Relaxed structures: P-3m1 PdTe2(0001) on Fm-3m GeTe(111)

2 cells of PdTe2(0001) on 2 of GeTe(111), with [11-20] along [10-1]; the film is strained by +3.6% and +3.6% in the plane and −4.7% along its normal. The learned potential PET-MAD placed the film on the substrate, for up to three pairs of terminations. DFT then relaxed up to 6 Å on each side of the interface, with the rest of the substrate held and the rest of the film rigid, and the same atoms of each slab alone.

The interface (14 Ge, 6 Pd and 26 Te atoms), relaxed in r2SCAN+rVV10:
46
Lattice="4.2036 0 0 0 7.2808 0 0 0 51.2" pbc="T T F"
Ge 2.116 6.057 6.668
Te 0.015 4.823 8.039
Te 2.106 1.146 8.058
Ge 0.008 0.042 9.593
Ge 2.106 3.708 10.111
Te 0.004 2.41 11.575
Te 2.103 6.015 11.661
Ge 2.102 1.214 13.342
Ge 0 4.854 13.342
Te 0 0 15.059
Te 2.102 3.64 15.059
Ge 0 2.427 16.775
Ge 2.102 6.067 16.775
Te 2.102 1.214 18.491
Te 0 4.854 18.491
Ge 0 0 20.207
Ge 2.102 3.64 20.207
Te 0 2.427 21.923
Te 2.102 6.067 21.923
Ge 2.102 1.214 23.639
Ge 0 4.854 23.639
Te 0.009 0.032 25.342
Te 2.108 3.675 25.298
Ge 2.006 5.991 26.91
Ge 4.191 2.387 27.258
Te 0 4.914 28.731
Te 2.101 1.229 28.786
Ge 2.006 3.589 30.169
Te 0.025 2.573 32.077
Te 2.094 6.152 32.121
Pd 2.079 1.296 33.414
Pd 4.197 4.958 33.407
Te 4.166 0.066 34.704
Te 2.101 3.72 34.706
Te 4.195 2.521 37.051
Te 2.094 6.161 37.051
Pd 2.094 1.309 38.336
Pd 4.196 4.949 38.336
Te 4.198 0.096 39.619
Te 2.096 3.737 39.619
Te 4.195 2.52 41.983
Te 2.093 6.16 41.983
Pd 2.096 1.308 43.253
Pd 4.198 4.948 43.253
Te 4.198 0.092 44.527
Te 2.097 3.732 44.527

The strained slab of P-3m1 PdTe2(0001) alone (6 Pd and 12 Te atoms), relaxed in r2SCAN+rVV10:
18
Lattice="4.2036 0 0 0 7.2808 0 0 0 25.6" pbc="T T F"
Te 4.192 2.548 6.595
Te 2.09 6.188 6.595
Pd 2.091 1.337 7.865
Pd 4.192 4.977 7.865
Te 4.193 0.12 9.148
Te 2.091 3.76 9.148
Te 4.194 2.542 11.516
Te 2.092 6.182 11.516
Pd 2.093 1.33 12.8
Pd 4.195 4.97 12.8
Te 4.197 0.117 14.084
Te 2.095 3.757 14.084
Te 4.194 2.541 16.447
Te 2.092 6.181 16.447
Pd 2.095 1.328 17.718
Pd 4.197 4.969 17.718
Te 4.197 0.113 18.991
Te 2.095 3.753 18.991
